Relaxed structures: Al0.125Ga0.875N/Al0.75Ga0.25N on AlN(0001)

Each layer is strained to the substrate's lattice, and an alloy is one quasirandom cell.

A superlattice of the two layers (Al23Ga25N48), relaxed in r2SCAN:
96
Lattice="6.204 0 0 -3.102 5.3728 0 0 0 30.7832" pbc="T T T"
N 1.514 0.913 0.631
N 4.69 0.913 0.63
N 3.102 3.587 0.613
N 0 3.544 0.688
Al 0 1.785 1.3
Ga 3.102 1.79 1.285
Ga -1.555 4.481 1.315
Ga 1.555 4.482 1.315
N 0 1.827 3.202
N 3.102 1.791 3.233
N -1.52 4.459 3.266
N 1.52 4.459 3.266
Ga 1.544 0.899 3.899
Ga 4.66 0.899 3.899
Al 0 3.572 3.885
Ga 3.102 3.581 3.912
N 1.55 0.896 5.849
N 4.654 0.896 5.849
N 0 3.577 5.785
N 3.102 3.579 5.86
Ga 0 1.798 6.514
Ga 3.102 1.787 6.525
Ga -1.541 4.473 6.511
Ga 1.541 4.473 6.511
N 0 1.793 8.462
N 3.102 1.787 8.479
N -1.546 4.477 8.466
N 1.546 4.477 8.466
Ga 1.546 0.894 9.147
Ga 4.658 0.894 9.147
Ga 0 3.578 9.149
Ga 3.102 3.584 9.135
N 1.514 0.913 11.108
N 4.691 0.913 11.108
N 0 3.542 11.102
N 3.102 3.586 11.085
Ga 3.102 1.79 11.746
Al 0 1.794 11.753
Ga -1.547 4.476 11.762
Ga 1.547 4.476 11.762
N 0 1.833 13.656
N 3.103 1.792 13.689
N -1.517 4.458 13.717
N 1.517 4.458 13.717
Ga 1.544 0.901 14.349
Al 0 3.575 14.349
Ga 4.66 0.9 14.351
Ga 3.102 3.582 14.366
N 1.551 0.899 16.305
N 4.653 0.898 16.309
N 0.001 3.578 16.258
N 3.102 3.578 16.317
Al 0.001 1.793 16.894
Al 3.101 1.789 16.908
Al -1.547 4.477 16.886
Al 1.547 4.476 16.891
N 0.002 1.752 18.78
N 3.1 1.788 18.802
N -1.582 4.499 18.771
N 1.582 4.496 18.78
Al 1.551 0.893 19.414
Al 4.653 0.897 19.406
Ga -0.003 3.582 19.416
Al 3.105 3.582 19.399
N 1.55 0.892 21.318
N 4.655 0.931 21.299
N 3.138 3.566 21.288
N -0.033 3.565 21.353
Al 0.001 1.786 21.932
Al 3.102 1.794 21.917
Al -1.558 4.478 21.942
Ga 1.559 4.477 21.954
N 0 1.829 23.818
N 3.101 1.834 23.805
N -1.555 4.44 23.84
N 1.553 4.441 23.903
Ga 1.553 0.898 24.48
Ga 4.649 0.907 24.49
Al -0.008 3.58 24.483
Al 3.108 3.578 24.487
N 1.554 0.898 26.431
N 4.649 0.901 26.438
N -0.004 3.581 26.383
N 3.105 3.577 26.383
Al 0 1.795 27.009
Al 3.101 1.797 27.026
Al -1.553 4.474 27.002
Al 1.552 4.473 26.996
N 0.001 1.754 28.889
N 3.101 1.792 28.921
N -1.583 4.496 28.889
N 1.583 4.495 28.886
Al 1.547 0.896 29.519
Al 4.657 0.895 29.516
Ga 0 3.581 29.533
Al 3.101 3.584 29.513

A superlattice of the two layers (Al21Ga27N48), relaxed in r2SCAN:
96
Lattice="6.204 0 0 -3.102 5.3728 0 0 0 30.7832" pbc="T T T"
N 0 1.827 0.621
N 3.103 1.791 0.594
N -1.519 4.459 0.623
N 1.521 4.459 0.685
Ga 1.552 0.895 1.284
Ga 4.653 0.904 1.297
Al -0.007 3.577 1.283
Ga 3.11 3.577 1.299
N 1.552 0.895 3.232
N 4.651 0.898 3.24
N -0.004 3.579 3.177
N 3.104 3.578 3.244
Ga 0.001 1.798 3.895
Ga 3.1 1.788 3.913
Ga -1.543 4.474 3.899
Ga 1.541 4.472 3.892
N 0 1.793 5.84
N -1.547 4.477 5.849
N 1.546 4.477 5.845
N 3.101 1.787 5.862
Ga 1.545 0.895 6.527
Ga 4.658 0.894 6.525
Ga 0 3.578 6.527
Ga 3.101 3.585 6.516
N 1.513 0.912 8.484
N 4.69 0.912 8.482
N 0 3.542 8.477
N 3.102 3.586 8.461
Al 0 1.794 9.126
Ga 3.102 1.789 9.119
Ga -1.547 4.476 9.135
Ga 1.547 4.476 9.135
N -0.001 1.832 11.025
N 3.102 1.791 11.059
N -1.517 4.458 11.087
N 1.516 4.458 11.087
Ga 1.544 0.9 11.715
Ga 4.66 0.9 11.717
Al 0 3.574 11.714
Ga 3.102 3.582 11.728
N 0 3.578 13.613
N 1.55 0.899 13.659
N 4.653 0.898 13.663
N 3.101 3.579 13.671
Ga 0.001 1.794 14.331
Ga 3.101 1.788 14.343
Ga -1.546 4.477 14.323
Ga 1.546 4.475 14.327
N 0.002 1.752 16.282
N 3.1 1.789 16.307
N -1.583 4.499 16.274
N 1.583 4.497 16.283
Al 1.552 0.894 16.905
Al 4.652 0.897 16.897
Ga -0.003 3.582 16.904
Al 3.105 3.581 16.891
N 1.55 0.892 18.806
N 4.655 0.931 18.787
N -0.033 3.565 18.841
N 3.138 3.566 18.777
Al 0.001 1.786 19.42
Al 3.102 1.794 19.405
Al -1.557 4.478 19.43
Ga 1.559 4.477 19.442
N 0 1.829 21.303
N 3.102 1.833 21.29
N -1.554 4.439 21.324
N 1.553 4.44 21.387
Ga 1.554 0.898 21.963
Ga 4.65 0.906 21.974
Al -0.007 3.58 21.967
Al 3.109 3.578 21.968
N 1.554 0.898 23.91
N 4.65 0.901 23.919
N -0.003 3.58 23.866
N 3.105 3.576 23.861
Al 0.001 1.794 24.491
Al 3.101 1.797 24.502
Al -1.554 4.474 24.479
Al 1.554 4.472 24.477
N 0.003 1.752 26.368
N 3.1 1.793 26.391
N -1.586 4.497 26.361
N 1.586 4.494 26.365
Al 1.551 0.894 26.998
Al 4.654 0.897 26.988
Ga -0.002 3.582 26.998
Al 3.105 3.582 26.993
N 1.549 0.893 28.896
N 4.656 0.933 28.876
N -0.033 3.563 28.93
N 3.137 3.566 28.879
Al 0.001 1.786 29.515
Al 3.102 1.79 29.494
Al -1.555 4.481 29.517
Ga 1.556 4.48 29.531
